Relaxed structures: Cmcm ZrGe2(010) on Fm-3m Au(110)

5 cells of ZrGe2(010) on 6 of Au(110), with [10-2] along [001]; the film is strained by +2.7% and −2.5% in the plane and +0.1% along its normal. The learned potential PET-MAD placed the film on the substrate, for up to three pairs of terminations. DFT then relaxed up to 6 Å on each side of the interface, with the rest of the substrate held and the rest of the film rigid, and the same atoms of each slab alone.

The interface (48 Au, 40 Ge and 20 Zr atoms), relaxed in r2SCAN+rVV10:
108
Lattice="0 8.2232 0 -8.722 0 0 0 0 38.4" pbc="T T F"
Au -7.262 2.052 6.528
Au -4.355 2.052 6.528
Au -1.448 2.052 6.528
Au -7.262 6.164 6.528
Au -4.355 6.164 6.528
Au -1.448 6.164 6.528
Au -8.717 4.108 7.787
Au -5.81 4.108 7.787
Au -2.903 4.108 7.787
Au -8.717 8.22 7.787
Au -5.81 8.22 7.787
Au -2.903 8.22 7.787
Au -7.264 2.054 9.371
Au -4.357 2.054 9.371
Au -1.45 2.054 9.371
Au -7.264 6.166 9.371
Au -4.357 6.166 9.371
Au -1.45 6.166 9.371
Au -8.72 0.001 10.785
Au -5.813 0.001 10.785
Au -2.906 0.001 10.785
Au -8.72 4.112 10.785
Au -5.813 4.112 10.785
Au -2.906 4.112 10.785
Au -4.326 2.05 12.241
Au -7.303 2.07 12.242
Au -4.366 6.143 12.207
Au -7.262 6.195 12.205
Au -1.453 6.17 12.217
Au -1.453 2.059 12.251
Au -0.023 0.118 13.74
Au -5.8 0.159 13.694
Au -5.829 3.959 13.7
Au -2.882 4.007 13.738
Au -8.703 4.162 13.732
Au -2.926 8.182 13.729
Au -4.453 5.967 14.983
Au -7.173 6.379 14.978
Au -1.452 6.176 15.059
Au -1.457 2.062 15.277
Au -4.193 1.841 15.362
Au -7.445 2.29 15.377
Au -6.111 0.195 16.588
Au -5.517 3.931 16.594
Au -2.555 4.169 16.656
Au -8.328 4.782 16.733
Au -3.3 7.583 16.725
Au -0.35 8.184 16.657
Ge -4.142 5.429 18.28
Ge -7.484 6.928 18.284
Ge -5.815 2.064 18.42
Ge -2.225 0.562 18.6
Ge -0.68 3.568 18.6
Zr -1.452 6.177 19.117
Zr -8.373 1.21 19.278
Zr -3.255 2.921 19.276
Zr -6.711 4.5 19.263
Zr -4.915 7.853 19.262
Ge -6.673 0.423 21.409
Ge -4.077 1.236 21.434
Ge -1.453 2.065 21.415
Ge -7.549 2.895 21.435
Ge -4.954 3.708 21.408
Ge -2.328 4.543 21.395
Ge -8.449 5.363 21.371
Ge -5.813 6.177 21.402
Ge -3.178 6.991 21.371
Ge -0.577 7.811 21.395
Zr -2.325 0.42 23.583
Zr -5.814 2.065 23.583
Zr -0.581 3.71 23.583
Zr -4.07 5.354 23.583
Zr -7.559 6.999 23.583
Ge -8.429 1.243 24.312
Ge -3.196 2.888 24.312
Ge -6.685 4.532 24.312
Ge -1.452 6.177 24.312
Ge -4.941 7.822 24.312
Ge -4.065 1.243 26.062
Ge -7.553 2.887 26.062
Ge -2.32 4.532 26.062
Ge -5.809 6.177 26.062
Ge -0.576 7.821 26.062
Zr -6.681 0.421 26.793
Zr -1.448 2.066 26.793
Zr -4.937 3.71 26.793
Zr -8.426 5.355 26.793
Zr -3.192 7 26.793
Ge -2.319 0.422 29.005
Ge -8.425 1.244 28.973
Ge -5.808 2.067 29.005
Ge -3.192 2.888 28.973
Ge -0.575 3.712 29.005
Ge -6.681 4.533 28.973
Ge -4.064 5.356 29.005
Ge -1.447 6.178 28.973
Ge -7.553 7.001 29.005
Ge -4.936 7.822 28.973
Zr -4.069 1.243 31.144
Zr -7.557 2.888 31.144
Zr -2.324 4.532 31.144
Zr -5.813 6.177 31.144
Zr -0.58 7.822 31.144
Ge -6.684 0.422 31.828
Ge -1.451 2.066 31.828
Ge -4.939 3.711 31.828
Ge -8.428 5.356 31.828
Ge -3.195 7 31.828

The strained slab of Cmcm ZrGe2(010) alone (40 Ge and 20 Zr atoms), relaxed in r2SCAN+rVV10:
60
Lattice="0 8.2232 0 -8.722 0 0 0 0 26.88" pbc="T T F"
Ge -0.583 3.712 6.946
Ge -4.072 5.357 6.948
Ge -7.561 7.002 6.946
Ge -2.328 0.423 6.95
Ge -5.816 2.067 6.95
Zr -8.433 1.245 7.564
Zr -3.197 2.89 7.565
Zr -6.688 4.535 7.565
Zr -1.457 6.179 7.565
Zr -4.946 7.823 7.565
Ge -6.686 0.422 9.729
Ge -4.07 1.245 9.742
Ge -1.455 2.067 9.729
Ge -7.559 2.889 9.741
Ge -4.944 3.712 9.728
Ge -2.325 4.535 9.741
Ge -8.432 5.356 9.729
Ge -5.814 6.178 9.741
Ge -3.198 7 9.728
Ge -0.581 7.824 9.741
Zr -2.327 0.422 11.911
Zr -5.816 2.067 11.911
Zr -0.583 3.712 11.911
Zr -4.072 5.356 11.911
Zr -7.561 7.001 11.911
Ge -8.431 1.245 12.64
Ge -3.198 2.89 12.64
Ge -6.687 4.534 12.64
Ge -1.454 6.179 12.64
Ge -4.942 7.824 12.64
Ge -4.067 1.245 14.39
Ge -7.555 2.889 14.39
Ge -2.322 4.534 14.39
Ge -5.811 6.179 14.39
Ge -0.578 7.823 14.39
Zr -6.683 0.423 15.121
Zr -1.45 2.068 15.121
Zr -4.939 3.712 15.121
Zr -8.428 5.357 15.121
Zr -3.194 7.002 15.121
Ge -2.321 0.424 17.333
Ge -8.427 1.246 17.301
Ge -5.81 2.069 17.333
Ge -3.194 2.89 17.301
Ge -0.577 3.714 17.333
Ge -6.683 4.535 17.301
Ge -4.066 5.358 17.333
Ge -1.449 6.18 17.301
Ge -7.555 7.003 17.333
Ge -4.938 7.824 17.301
Zr -4.071 1.245 19.472
Zr -7.559 2.89 19.472
Zr -2.326 4.535 19.472
Zr -5.815 6.179 19.472
Zr -0.582 7.824 19.472
Ge -6.686 0.424 20.157
Ge -1.453 2.068 20.157
Ge -4.941 3.713 20.157
Ge -8.43 5.358 20.157
Ge -3.197 7.002 20.157

The interface (48 Au, 40 Ge and 20 Zr atoms), relaxed in r2SCAN+rVV10:
108
Lattice="0 8.2232 0 -8.722 0 0 0 0 38.4" pbc="T T F"
Au -7.262 2.052 6.659
Au -4.355 2.052 6.659
Au -1.448 2.052 6.659
Au -7.262 6.164 6.659
Au -4.355 6.164 6.659
Au -1.448 6.164 6.659
Au -8.717 4.108 7.918
Au -5.81 4.108 7.918
Au -2.903 4.108 7.918
Au -8.717 8.22 7.918
Au -5.81 8.22 7.918
Au -2.903 8.22 7.918
Au -7.264 2.054 9.502
Au -4.357 2.054 9.502
Au -1.45 2.054 9.502
Au -7.264 6.166 9.502
Au -4.357 6.166 9.502
Au -1.45 6.166 9.502
Au -8.72 0.001 10.916
Au -5.813 0.001 10.916
Au -2.906 0.001 10.916
Au -8.72 4.112 10.916
Au -5.813 4.112 10.916
Au -2.906 4.112 10.916
Au -7.283 2.072 12.408
Au -4.351 2.105 12.395
Au -1.459 2.057 12.371
Au -7.257 6.164 12.35
Au -4.353 6.152 12.415
Au -1.451 6.166 12.389
Au -8.687 0.007 13.824
Au -2.951 0.013 13.777
Au -5.782 0.071 13.792
Au -5.827 4.113 13.848
Au -0.013 4.119 13.84
Au -2.874 4.098 13.881
Au -7.207 6.227 15.166
Au -1.383 1.973 15.262
Au -1.495 6.237 15.299
Au -7.302 2.169 15.447
Au -4.457 2.183 15.402
Au -4.345 6.029 15.392
Au -3.068 0.067 16.561
Au -5.985 8.206 16.596
Au -8.554 4.434 16.685
Au -2.618 3.899 16.794
Au -0.129 8.196 16.844
Au -5.707 4.173 16.996
Zr -7.233 6.413 18.7
Ge -4.598 7.378 18.682
Zr -5.45 1.658 18.793
Zr -0.315 3.123 18.967
Zr -1.968 8.108 19.045
Zr -3.769 4.916 19.053
Ge -2.885 2.385 19.315
Ge -8.025 0.683 19.389
Ge -1.112 5.628 19.415
Ge -6.413 4.01 19.577
Ge -3.821 0.654 21.093
Ge -5.493 5.731 21.144
Ge -2.027 3.985 21.223
Ge -0.236 7.274 21.231
Ge -7.265 2.336 21.333
Zr -1.15 1.518 22.006
Zr -4.668 3.171 21.99
Zr -8.105 4.821 22.013
Zr -2.879 6.466 22.023
Zr -6.389 8.112 22.012
Ge -8.122 0.705 24.162
Ge -5.509 1.529 24.179
Ge -2.889 2.35 24.162
Ge -0.276 3.173 24.179
Ge -6.378 3.994 24.162
Ge -3.765 4.818 24.179
Ge -1.145 5.639 24.162
Ge -7.253 6.463 24.179
Ge -4.633 7.284 24.162
Ge -2.02 8.107 24.179
Zr -3.766 0.706 26.354
Zr -7.255 2.351 26.354
Zr -2.022 3.995 26.354
Zr -5.511 5.64 26.354
Zr -0.278 7.285 26.354
Ge -1.148 1.529 27.083
Ge -4.637 3.173 27.083
Ge -8.126 4.818 27.083
Ge -2.893 6.463 27.083
Ge -6.382 8.107 27.083
Ge -5.507 1.526 28.925
Ge -0.274 3.17 28.925
Ge -3.763 4.815 28.925
Ge -7.252 6.46 28.925
Ge -2.018 8.104 28.925
Zr -8.126 0.703 29.429
Zr -2.892 2.348 29.429
Zr -6.381 3.992 29.429
Zr -1.148 5.637 29.429
Zr -4.637 7.281 29.429
Ge -3.759 0.708 31.737
Ge -1.149 1.53 31.704
Ge -7.248 2.352 31.737
Ge -4.638 3.175 31.704
Ge -2.015 3.997 31.737
Ge -8.127 4.819 31.704
Ge -5.504 5.642 31.737
Ge -2.894 6.464 31.704
Ge -0.271 7.286 31.737
Ge -6.383 8.109 31.704

The strained slab of Cmcm ZrGe2(010) alone (40 Ge and 20 Zr atoms), relaxed in r2SCAN+rVV10:
60
Lattice="0 8.2232 0 -8.722 0 0 0 0 25.92" pbc="T T F"
Ge -8.108 0.733 6.59
Ge -2.875 2.377 6.59
Ge -6.364 4.022 6.59
Ge -1.131 5.667 6.59
Ge -4.62 7.311 6.59
Zr -5.491 1.555 6.658
Zr -0.258 3.2 6.658
Zr -3.747 4.845 6.658
Zr -7.236 6.489 6.658
Zr -2.002 8.134 6.658
Ge -3.745 0.735 8.721
Ge -7.234 2.38 8.721
Ge -2.001 4.024 8.721
Ge -5.489 5.669 8.721
Ge -0.256 7.314 8.721
Zr -1.128 1.557 9.556
Zr -4.617 3.202 9.556
Zr -8.106 4.846 9.556
Zr -2.873 6.491 9.556
Zr -6.361 8.136 9.556
Ge -8.104 0.735 11.707
Ge -5.491 1.559 11.724
Ge -2.871 2.38 11.707
Ge -0.258 3.203 11.724
Ge -6.359 4.024 11.707
Ge -3.746 4.848 11.724
Ge -1.126 5.669 11.707
Ge -7.235 6.492 11.724
Ge -4.615 7.314 11.707
Ge -2.002 8.137 11.724
Zr -3.748 0.736 13.899
Zr -7.237 2.381 13.899
Zr -2.004 4.025 13.899
Zr -5.492 5.67 13.899
Zr -0.259 7.315 13.899
Ge -1.13 1.559 14.628
Ge -4.619 3.203 14.628
Ge -8.108 4.848 14.628
Ge -2.874 6.493 14.628
Ge -6.363 8.137 14.628
Ge -5.489 1.556 16.47
Ge -0.256 3.2 16.47
Ge -3.744 4.845 16.47
Ge -7.233 6.49 16.47
Ge -2 8.134 16.47
Zr -8.107 0.733 16.974
Zr -2.874 2.378 16.974
Zr -6.363 4.022 16.974
Zr -1.129 5.667 16.974
Zr -4.618 7.311 16.974
Ge -1.131 1.56 19.249
Ge -4.62 3.205 19.249
Ge -8.109 4.849 19.249
Ge -2.876 6.494 19.249
Ge -6.364 8.139 19.249
Ge -3.741 0.738 19.282
Ge -7.23 2.382 19.282
Ge -1.997 4.027 19.282
Ge -5.485 5.672 19.282
Ge -0.252 7.316 19.282

The interface (48 Au, 40 Ge and 20 Zr atoms), relaxed in r2SCAN+rVV10:
108
Lattice="0 8.2232 0 -8.722 0 0 0 0 38.4" pbc="T T F"
Au -7.262 2.052 6.724
Au -4.355 2.052 6.724
Au -1.448 2.052 6.724
Au -7.262 6.164 6.724
Au -4.355 6.164 6.724
Au -1.448 6.164 6.724
Au -8.717 4.108 7.982
Au -5.81 4.108 7.982
Au -2.903 4.108 7.982
Au -8.717 8.22 7.982
Au -5.81 8.22 7.982
Au -2.903 8.22 7.982
Au -7.264 2.054 9.566
Au -4.357 2.054 9.566
Au -1.45 2.054 9.566
Au -7.264 6.166 9.566
Au -4.357 6.166 9.566
Au -1.45 6.166 9.566
Au -8.72 0.001 10.98
Au -5.813 0.001 10.98
Au -2.906 0.001 10.98
Au -8.72 4.112 10.98
Au -5.813 4.112 10.98
Au -2.906 4.112 10.98
Au -7.271 2.031 12.429
Au -4.376 2.064 12.441
Au -1.468 2.062 12.429
Au -7.272 6.193 12.428
Au -4.353 6.161 12.43
Au -1.446 6.158 12.442
Au -5.798 0.001 13.922
Au -5.834 4.132 13.863
Au -2.918 4.108 13.923
Au 0.001 4.088 13.862
Au -2.916 8.221 13.851
Au -0.033 8.22 13.919
Au -7.247 2.026 15.331
Au -7.314 6.19 15.326
Au -1.463 2.05 15.368
Au -4.336 2.158 15.38
Au -1.509 6.056 15.379
Au -4.377 6.166 15.371
Au -2.923 -0.001 16.604
Au -0.001 4.016 16.712
Au -5.843 4.202 16.713
Au -5.798 0.109 16.766
Au -0.049 8.1 16.759
Au -2.92 4.101 17.069
Ge -6.412 1.592 18.885
Ge -1.158 3.258 18.949
Ge -7.283 4.078 18.904
Ge -8.161 6.577 18.869
Ge -3.792 2.376 18.996
Ge -4.687 4.908 18.954
Ge -2.049 5.791 19.005
Ge -5.593 7.312 19.046
Ge -0.257 0.853 19.053
Ge -2.921 8.192 19.056
Zr -5.512 3.258 21.137
Zr -0.332 4.907 21.135
Zr -2.032 1.614 21.178
Zr -3.817 6.552 21.177
Zr -7.284 8.195 21.192
Ge -8.141 2.446 21.849
Ge -2.923 4.083 21.85
Ge -6.428 5.72 21.848
Ge -4.665 0.806 21.857
Ge -1.182 7.359 21.857
Ge -0.306 0.793 23.617
Ge -3.795 2.438 23.617
Ge -7.284 4.082 23.617
Ge -2.051 5.727 23.617
Ge -5.54 7.372 23.617
Zr -6.412 1.616 24.348
Zr -1.178 3.261 24.348
Zr -4.667 4.905 24.348
Zr -8.156 6.55 24.348
Zr -2.923 8.195 24.348
Ge -4.667 0.792 26.52
Ge -2.054 1.616 26.537
Ge -8.156 2.437 26.52
Ge -5.543 3.26 26.537
Ge -2.923 4.082 26.52
Ge -0.31 4.905 26.537
Ge -6.412 5.726 26.52
Ge -3.799 6.55 26.537
Ge -1.178 7.371 26.52
Ge -7.287 8.194 26.537
Zr -0.31 0.791 28.68
Zr -3.799 2.436 28.68
Zr -7.288 4.081 28.68
Zr -2.055 5.725 28.68
Zr -5.544 7.37 28.68
Ge -6.418 1.616 29.494
Ge -1.185 3.261 29.494
Ge -4.673 4.905 29.494
Ge -8.162 6.55 29.494
Ge -2.929 8.194 29.494
Zr -4.676 0.789 31.506
Zr -8.165 2.433 31.506
Zr -2.932 4.078 31.506
Zr -6.421 5.722 31.506
Zr -1.188 7.367 31.506
Ge -2.058 1.611 31.604
Ge -5.547 3.255 31.604
Ge -0.314 4.9 31.604
Ge -3.803 6.545 31.604
Ge -7.291 8.189 31.604

The strained slab of Cmcm ZrGe2(010) alone (40 Ge and 20 Zr atoms), relaxed in r2SCAN+rVV10:
60
Lattice="0 8.2232 0 -8.722 0 0 0 0 25.92" pbc="T T F"
Ge -6.418 1.613 6.578
Ge -1.184 3.258 6.578
Ge -4.673 4.903 6.578
Ge -8.162 6.547 6.578
Ge -2.929 8.192 6.578
Ge -0.315 0.79 6.657
Ge -3.804 2.435 6.657
Ge -7.293 4.079 6.657
Ge -2.06 5.724 6.657
Ge -5.549 7.369 6.657
Zr -2.058 1.612 8.927
Zr -5.547 3.256 8.927
Zr -0.314 4.901 8.927
Zr -3.803 6.546 8.927
Zr -7.291 8.191 8.927
Ge -4.675 0.79 9.479
Ge -8.164 2.434 9.479
Ge -2.93 4.079 9.479
Ge -6.419 5.724 9.479
Ge -1.186 7.368 9.479
Ge -0.314 0.789 11.293
Ge -3.803 2.434 11.293
Ge -7.291 4.079 11.293
Ge -2.058 5.723 11.293
Ge -5.547 7.368 11.293
Zr -6.419 1.612 12.024
Zr -1.186 3.257 12.024
Zr -4.675 4.901 12.024
Zr -8.164 6.546 12.024
Zr -2.93 8.191 12.024
Ge -4.675 0.788 14.197
Ge -2.062 1.612 14.214
Ge -8.163 2.433 14.197
Ge -5.55 3.256 14.214
Ge -2.93 4.077 14.197
Ge -0.317 4.901 14.214
Ge -6.419 5.722 14.197
Ge -3.806 6.546 14.214
Ge -1.186 7.367 14.197
Ge -7.295 8.19 14.214
Zr -0.318 0.787 16.357
Zr -3.807 2.432 16.357
Zr -7.295 4.077 16.357
Zr -2.062 5.721 16.357
Zr -5.551 7.366 16.357
Ge -6.425 1.612 17.17
Ge -1.192 3.257 17.17
Ge -4.681 4.901 17.17
Ge -8.17 6.546 17.17
Ge -2.937 8.191 17.17
Zr -4.684 0.785 19.183
Zr -8.173 2.429 19.183
Zr -2.939 4.074 19.183
Zr -6.428 5.718 19.183
Zr -1.195 7.363 19.183
Ge -2.066 1.607 19.281
Ge -5.554 3.251 19.281
Ge -0.321 4.896 19.281
Ge -3.81 6.541 19.281
Ge -7.299 8.185 19.281
